Relaxed structures from a DFT study of interstitial C in a stack of monoclinic HfO2(001) between Ti3AlC(001) electrodes

They can include metastable forms and reference structures, such as a clean host or a free molecule. Learned potentials proposed many of the starting structures, and made any amorphous part.

A periodic cell (Al24C17Hf60O120Ti56, net moment 0.3 μB), relaxed in r2SCAN:
277
Lattice="11.465 0 0 0.1213 11.555 0 -0.1703 -0.0264 27.0617" pbc="T T T"
Al 5.16 0.055 0.02
Ti 2.47 6.091 0.041
Al 8.28 8.863 0
Al 10.898 0.043 0.059
Al 8.181 3.112 0.218
Al 5.317 5.817 0.205
Al 2.423 8.832 0.172
Ti 0.942 1.585 1.836
Ti 6.767 10.22 1.823
Ti 3.764 1.611 1.851
Ti 1.008 4.423 1.873
Ti 9.586 7.351 1.92
C 2.339 0.137 1.992
C 8.084 0.125 2.013
Ti 6.61 1.525 2.006
Ti 9.533 1.57 2.048
C 10.983 3.013 2.025
Ti 3.809 4.44 2.027
Ti 0.93 7.282 2.049
Ti 6.767 7.381 1.986
C 5.305 8.786 1.989
C 11.048 8.788 2.023
Ti 9.61 10.224 1.981
Ti 3.929 10.276 2.011
C 5.249 3.018 2.079
Ti 9.631 4.518 2.105
C 2.412 5.901 2.112
C 8.156 5.907 2.064
Ti 3.857 7.35 2.127
Ti 1.024 10.234 2.069
Ti 6.71 4.465 2.231
Ti 7.967 0.035 4.085
Al 5.185 0.121 4.098
Al 10.943 0.133 4.076
Ti 2.396 0.239 4.103
Al 2.355 3.012 4.13
Al 8.108 3 4.13
Ti 11.081 3.063 4.112
Al 5.25 5.932 4.143
Ti 10.955 8.706 4.132
Al 2.434 8.796 4.125
Al 8.166 8.798 4.119
Ti 5.388 8.89 4.101
Ti 5.105 2.92 4.159
Ti 2.32 5.795 4.187
Al 11.015 5.896 4.161
Ti 8.22 6.017 4.174
Ti 9.488 1.574 6.088
Ti 6.659 4.468 6.072
Ti 1.015 10.227 6.1
C 2.328 0.132 6.24
C 8.05 0.126 6.165
Ti 6.507 1.444 6.212
Ti 0.861 1.519 6.223
C 10.961 3.016 6.186
Ti 9.596 4.529 6.237
Ti 3.81 7.378 6.168
C 5.278 8.806 6.187
Ti 9.604 10.245 6.163
Ti 3.954 10.344 6.24
C 5.223 2.999 6.262
Ti 3.826 4.483 6.255
C 2.381 5.896 6.309
C 8.111 5.92 6.292
Ti 0.897 7.283 6.291
Ti 6.715 7.372 6.259
C 11.018 8.798 6.258
Ti 3.661 1.677 6.444
Ti 9.532 7.396 6.424
Ti 6.77 10.197 6.36
Ti 1.026 4.355 6.512
Al 7.99 2.964 7.832
Al 2.451 8.897 8.041
Al 10.874 0.123 8.125
Al 5.248 5.916 8.115
Al 5.149 0.11 8.339
Ti 8.117 0.219 8.271
Ti 10.773 2.915 8.257
Ti 5.169 3.249 8.341
Al 10.995 5.858 8.273
Ti 5.262 8.641 8.275
Ti 2.106 0.045 8.363
Ti 8.031 5.612 8.422
Ti 2.368 6.094 8.439
Al 8.282 8.965 8.401
Ti 11.158 9.018 8.389
Al 2.296 2.907 8.621
C 0.869 4.344 8.865
O 3.742 3.387 9.901
O 2.167 1.409 9.992
O 9.853 2.953 9.981
O 10.31 5.952 9.997
O 7.967 0.959 10.142
O 5.735 8.242 10.134
O 11.303 8.7 10.337
O 5.158 11.443 10.289
O 7.658 4.795 10.415
O 2.549 6.693 10.462
Hf 4.142 1.643 10.946
Hf 11.056 4.293 10.877
Hf 6.502 6.433 10.877
Hf 1.886 8.573 10.86
Hf 8.916 11.012 11.028
Hf 8.012 2.873 11.134
Hf 1.028 0.306 11.309
Hf 3.226 4.978 11.252
Hf 10.221 7.415 11.42
Hf 5.522 9.764 11.386
O 5.936 2.488 11.49
O 8.198 7.256 11.639
O 10.512 0.189 11.663
O 3.59 9.324 11.739
O 1.335 4.555 11.85
O 5.16 5.373 12.057
O 7.468 10.085 12.197
O 2.925 0.636 12.332
O 9.819 3.179 12.383
O 0.675 7.63 12.445
O 3.635 3.131 12.533
O 1.337 10.161 12.517
O 8.257 0.956 12.638
O 10.522 5.642 12.586
O 5.934 7.854 12.648
O 0.648 1.625 12.956
O 7.506 3.876 13.014
O 9.792 8.741 12.981
O 2.96 6.054 13.148
O 5.242 10.749 13.221
Hf 5.543 3.52 13.389
Hf 10.111 1.281 13.513
Hf 7.797 8.187 13.51
Hf 0.964 5.808 13.58
Hf 3.232 10.42 13.56
Hf 2.337 2.213 13.938
Hf 9.223 4.539 13.922
Hf 4.642 6.835 13.921
Hf 7.032 11.519 13.925
Hf 0.1 9.149 13.953
O 5.916 1.723 14.239
O 8.319 6.393 14.28
O 3.675 8.591 14.328
O 10.692 11.011 14.326
O 1.41 3.985 14.382
O 5.563 5.144 14.804
O 3.197 0.509 14.935
O 10.119 2.849 14.931
O 7.89 9.805 14.869
O 0.998 7.445 14.984
O 8.566 0.799 15.189
O 3.996 3.097 15.16
O 10.913 5.394 15.188
O 6.354 7.736 15.202
O 1.764 10.011 15.182
O 8.152 4.24 15.71
O 10.45 8.818 15.705
O 1.229 1.872 15.75
O 3.665 6.547 15.821
O 6.015 11.219 15.801
Hf 4.875 1.417 16.124
Hf 7.229 6.044 16.12
Hf 9.569 10.665 16.12
Hf 0.329 3.702 16.159
Hf 2.668 8.314 16.176
Hf 8.626 2.431 16.543
Hf 4.06 4.7 16.542
Hf 1.718 0.087 16.578
Hf 10.967 7.03 16.579
Hf 6.402 9.37 16.556
O 6.607 2.166 16.89
O 2.058 4.446 16.932
O 4.393 9.109 16.908
O 8.955 6.695 16.969
O 11.298 11.305 16.96
O 3.614 0.386 17.532
O 10.504 2.693 17.514
O 5.949 5.02 17.497
O 8.297 9.639 17.517
O 1.393 7.304 17.563
O 8.901 0.551 17.779
O 4.331 2.837 17.77
O 11.251 5.168 17.813
O 6.688 7.481 17.804
O 2.128 9.767 17.839
O 1.338 1.097 18.402
O 8.236 3.494 18.354
O 3.697 5.669 18.449
O 10.583 8.101 18.372
O 6.023 10.332 18.423
Hf 6.23 3.15 18.729
Hf 10.787 0.819 18.755
Hf 1.686 5.437 18.781
Hf 8.57 7.771 18.782
Hf 4.021 10.068 18.785
Hf 3.076 1.808 19.178
Hf 9.953 4.173 19.175
Hf 5.417 6.466 19.187
Hf 0.842 8.749 19.216
Hf 7.757 11.08 19.176
O 6.698 1.337 19.527
O 2.064 3.567 19.517
O 4.403 8.224 19.536
O 11.419 10.578 19.629
O 9.119 6.026 19.687
O 3.958 0.132 20.137
O 10.826 2.485 20.063
O 6.332 4.77 20.159
O 1.729 7.07 20.152
O 8.639 9.398 20.159
O 4.748 2.733 20.342
O 9.311 0.398 20.373
O 7.077 7.348 20.411
O 0.196 5.017 20.456
O 2.516 9.635 20.537
O 8.841 3.844 20.955
O 11.197 8.405 21.02
O 6.705 10.803 21.008
O 2.01 1.467 21.075
O 4.422 6.172 21.063
Hf 5.583 1.005 21.332
Hf 1.052 3.29 21.346
Hf 7.961 5.65 21.443
Hf 3.448 7.935 21.435
Hf 10.33 10.272 21.408
Hf 9.273 2.039 21.727
Hf 4.895 4.317 21.79
Hf 0.271 6.631 21.833
Hf 7.149 8.99 21.829
Hf 2.499 11.212 21.919
O 2.846 3.937 22.121
O 7.317 1.644 22.227
O 5.134 8.741 22.197
O 0.544 10.885 22.384
O 11.163 2.295 22.538
O 9.761 5.947 22.526
O 2.143 6.866 22.678
O 4.27 0.035 22.768
O 6.708 4.64 22.835
O 9.103 9.22 22.777
O 9.588 0.226 22.949
O 5.065 2.446 22.884
O 7.453 7.192 22.962
O 0.591 4.724 23.119
O 2.876 9.344 23.281
O 8.877 3.143 23.579
O 11.345 7.749 23.626
O 4.452 5.304 23.663
O 6.813 10.063 23.675
O 1.957 0.697 23.87
Hf 2.517 4.874 23.934
Hf -0.045 0.829 23.974
Hf 6.983 2.552 24.093
Hf 9.325 7.36 24.079
Hf 4.827 9.81 24.096
Hf 10.367 4.256 24.247
Hf 3.783 1.59 24.308
Hf 6.121 6.212 24.42
Hf 8.669 10.672 24.388
Hf 1.634 8.154 24.488
O 7.604 0.809 24.949
O 5.288 7.994 24.867
O 2.627 3.191 25.015
O 11.14 2.561 25.073
O 8.096 6.058 25.068
O 2.206 6.389 25.172
O 5.336 2.413 25.294
O 10.597 11.203 25.308
O 9.052 8.859 25.437
O 4.316 11.465 25.387
Al 2.31 3.041 26.936
Al 10.777 5.817 26.928
Ti 5.058 8.514 26.906
Ti 7.803 0.386 26.982
Ti 10.777 3.016 26.953
Ti 7.858 5.706 26.992
Ti 10.917 8.733 26.97
Ti 2.4 11.463 26.96
Ti 5.35 3.117 27.057

A periodic cell (Al24C17Hf60O120Ti56, net moment 0.1 μB), relaxed in r2SCAN:
277
Lattice="11.465 0 0 0.1213 11.555 0 -0.1703 -0.0264 27.0617" pbc="T T T"
Al 5.223 0.076 0.015
Ti 5.578 3.162 -0.002
Ti 2.554 6.11 0.038
Al 8.338 8.881 0.015
Al 10.961 0.071 0.06
Al 8.245 3.128 0.206
Al 5.388 5.835 0.213
Al 2.5 8.855 0.165
Ti 1.031 1.626 1.837
Ti 6.823 10.267 1.834
Ti 3.86 1.618 1.864
Ti 1.066 4.469 1.87
Ti 9.679 7.358 1.918
C 2.413 0.164 1.983
C 8.157 0.152 2.025
Ti 6.7 1.567 2.004
Ti 9.618 1.585 2.042
C 11.058 3.04 2.022
Ti 3.875 4.45 2.037
Ti 1.029 7.33 2.042
Ti 6.857 7.418 1.989
C 5.381 8.812 1.992
C 11.121 8.815 2.017
Ti 9.668 10.238 1.984
Ti 3.991 10.288 2.009
C 5.325 3.042 2.097
Ti 9.687 4.526 2.102
C 2.49 5.928 2.103
C 8.231 5.931 2.054
Ti 3.953 7.358 2.127
Ti 1.083 10.277 2.063
Ti 6.775 4.499 2.222
Ti 8.046 0.091 4.1
Al 5.274 0.163 4.135
Al 11.018 0.165 4.082
Ti 2.485 0.261 4.093
Al 2.45 3.042 4.127
Al 8.183 3.026 4.146
Ti 11.152 3.09 4.109
Ti 11.038 8.742 4.124
Al 2.517 8.829 4.116
Al 8.243 8.83 4.116
Ti 5.464 8.923 4.104
Ti 5.225 2.946 4.189
Ti 2.41 5.836 4.175
Al 5.344 5.946 4.167
Al 11.097 5.925 4.154
Ti 8.297 6.029 4.165
Ti 9.593 1.591 6.112
Ti 1.081 10.281 6.088
C 2.418 0.165 6.213
C 8.144 0.159 6.177
Ti 0.998 1.592 6.198
C 11.055 3.047 6.191
Ti 6.763 4.491 6.177
Ti 9.648 4.524 6.225
Ti 3.913 7.4 6.162
C 5.37 8.834 6.189
Ti 9.655 10.246 6.169
Ti 3.998 10.326 6.248
Ti 6.685 1.554 6.339
C 5.321 3.037 6.305
Ti 3.867 4.47 6.262
C 2.475 5.946 6.292
C 8.204 5.952 6.278
Ti 1.017 7.358 6.266
Ti 6.835 7.432 6.254
C 11.102 8.837 6.25
Ti 3.822 1.637 6.45
Ti 1.048 4.467 6.432
Ti 9.664 7.39 6.384
Ti 6.81 10.277 6.363
Al 10.964 0.149 8.122
Al 8.289 3.048 8.057
Al 5.305 5.951 8.089
Al 2.514 8.927 8.067
Ti 2.184 0.09 8.332
Ti 8.21 0.189 8.285
Ti 10.977 2.903 8.256
Al 11.039 5.904 8.268
Ti 5.352 8.654 8.272
Al 5.229 0.101 8.362
Al 2.424 3.082 8.421
Ti 5.24 3.318 8.39
Ti 8.111 5.797 8.412
Ti 2.416 6.095 8.431
Al 8.339 8.94 8.379
Ti 11.233 9.04 8.383
C 0.932 4.43 8.82
O 9.496 3.123 9.705
O 3.692 3.306 9.901
O 2.309 1.09 10.024
O 10.232 5.899 9.959
O 7.973 0.936 10.139
O 5.677 8.23 10.151
O 11.281 8.635 10.314
O 5.188 11.434 10.311
O 7.504 4.745 10.394
O 2.554 6.692 10.47
Hf 10.939 4.202 10.845
Hf 6.42 6.405 10.875
Hf 1.84 8.519 10.872
Hf 4.087 1.589 10.979
Hf 7.905 2.844 11.147
Hf 8.856 10.962 11.053
Hf 3.137 4.921 11.221
Hf 0.969 0.335 11.337
Hf 10.149 7.375 11.384
Hf 5.459 9.739 11.401
O 5.881 2.469 11.508
O 10.441 0.12 11.692
O 8.13 7.194 11.65
O 3.516 9.347 11.728
O 1.223 4.563 11.795
O 5.079 5.337 12.061
O 7.399 10.042 12.211
O 9.75 3.109 12.27
O 2.866 0.638 12.413
O 0.598 7.59 12.433
O 3.564 3.11 12.533
O 1.271 10.144 12.507
O 8.179 0.915 12.648
O 10.432 5.591 12.557
O 5.866 7.82 12.654
O 9.729 8.719 12.946
O 0.579 1.591 12.975
O 7.449 3.841 13.032
O 2.882 6.01 13.14
O 5.177 10.717 13.243
Hf 5.468 3.5 13.396
Hf 10.038 1.226 13.512
Hf 7.736 8.154 13.506
Hf 0.889 5.774 13.556
Hf 3.162 10.397 13.576
Hf 9.161 4.513 13.901
Hf 4.567 6.791 13.908
Hf 0.035 9.116 13.937
Hf 6.964 11.485 13.939
Hf 2.288 2.177 13.961
O 5.85 1.695 14.242
O 8.273 6.363 14.283
O 3.605 8.553 14.31
O 10.634 10.978 14.331
O 1.343 3.951 14.355
O 5.506 5.114 14.806
O 10.06 2.83 14.883
O 7.836 9.774 14.873
O 3.15 0.473 14.975
O 0.94 7.418 14.97
O 8.519 0.771 15.191
O 3.938 3.071 15.16
O 10.856 5.37 15.174
O 6.303 7.706 15.201
O 1.703 9.985 15.181
O 8.112 4.222 15.709
O 10.39 8.788 15.691
O 1.176 1.848 15.757
O 3.612 6.522 15.816
O 5.975 11.199 15.82
Hf 4.829 1.394 16.135
Hf 0.282 3.684 16.145
Hf 7.187 6.024 16.122
Hf 9.521 10.638 16.125
Hf 2.619 8.289 16.169
Hf 8.578 2.412 16.535
Hf 4.015 4.679 16.545
Hf 1.675 0.06 16.591
Hf 10.921 7.007 16.57
Hf 6.356 9.339 16.559
O 6.564 2.151 16.888
O 2.01 4.425 16.92
O 4.344 9.09 16.9
O 8.911 6.676 16.97
O 11.253 11.279 16.962
O 10.458 2.673 17.491
O 5.908 5.001 17.497
O 8.254 9.617 17.52
O 3.575 0.366 17.552
O 1.349 7.283 17.554
O 8.858 0.532 17.778
O 4.291 2.82 17.771
O 11.208 5.149 17.803
O 6.647 7.463 17.805
O 2.087 9.749 17.839
O 1.298 1.082 18.405
O 8.198 3.475 18.351
O 3.656 5.654 18.442
O 10.545 8.088 18.363
O 5.984 10.305 18.428
Hf 6.192 3.135 18.731
Hf 10.745 0.805 18.752
Hf 1.644 5.421 18.775
Hf 8.533 7.759 18.783
Hf 3.982 10.052 18.789
Hf 3.04 1.79 19.186
Hf 9.914 4.159 19.169
Hf 5.38 6.447 19.188
Hf 0.802 8.733 19.213
Hf 7.719 11.062 19.177
O 6.661 1.321 19.524
O 2.034 3.555 19.514
O 4.37 8.207 19.536
O 11.389 10.566 19.626
O 9.089 6.013 19.682
O 10.793 2.476 20.05
O 3.929 0.114 20.149
O 1.696 7.057 20.144
O 6.302 4.756 20.159
O 8.608 9.385 20.158
O 4.717 2.72 20.345
O 9.281 0.386 20.372
O 7.046 7.335 20.413
O 0.167 5.004 20.451
O 2.489 9.623 20.54
O 8.815 3.835 20.953
O 11.167 8.395 21.015
O 6.677 10.793 21.009
O 1.987 1.459 21.075
O 4.391 6.159 21.059
Hf 5.56 0.996 21.338
Hf 1.03 3.284 21.346
Hf 7.942 5.644 21.445
Hf 3.427 7.927 21.437
Hf 10.313 10.268 21.41
Hf 9.257 2.031 21.724
Hf 4.874 4.31 21.794
Hf 0.252 6.622 21.829
Hf 7.125 8.982 21.832
Hf 2.486 11.205 21.926
O 2.824 3.931 22.123
O 7.3 1.633 22.225
O 5.111 8.729 22.204
O 0.529 10.878 22.389
O 11.152 2.271 22.52
O 9.743 5.948 22.518
O 2.122 6.857 22.674
O 4.256 0.032 22.779
O 6.694 4.632 22.834
O 9.082 9.218 22.771
O 9.576 0.221 22.948
O 5.052 2.444 22.888
O 7.44 7.189 22.965
O 0.563 4.719 23.123
O 2.86 9.342 23.289
O 8.871 3.139 23.574
O 11.334 7.751 23.613
O 4.441 5.306 23.662
O 6.793 10.071 23.671
O 1.95 0.709 23.867
Hf 2.498 4.88 23.931
Hf -0.055 0.835 23.979
Hf 6.979 2.549 24.089
Hf 9.321 7.372 24.072
Hf 4.81 9.803 24.111
Hf 3.778 1.598 24.315
Hf 10.332 4.283 24.265
Hf 6.125 6.196 24.426
Hf 8.649 10.674 24.381
Hf 1.619 8.156 24.495
O 5.318 7.991 24.869
O 7.607 0.815 24.955
O 2.64 3.205 25.021
O 8.133 6.013 25.036
O 11.141 2.584 25.056
O 2.229 6.402 25.172
O 5.342 2.416 25.301
O 10.576 11.224 25.32
O 9.035 8.866 25.424
O 4.304 11.477 25.405
Ti 10.843 3.039 26.949
Al 2.373 3.062 26.949
Al 10.843 5.847 26.926
Ti 5.13 8.529 26.906
Ti 2.472 11.486 26.949
Ti 7.87 0.399 26.985
Ti 7.927 5.723 26.983
Ti 10.988 8.77 26.969
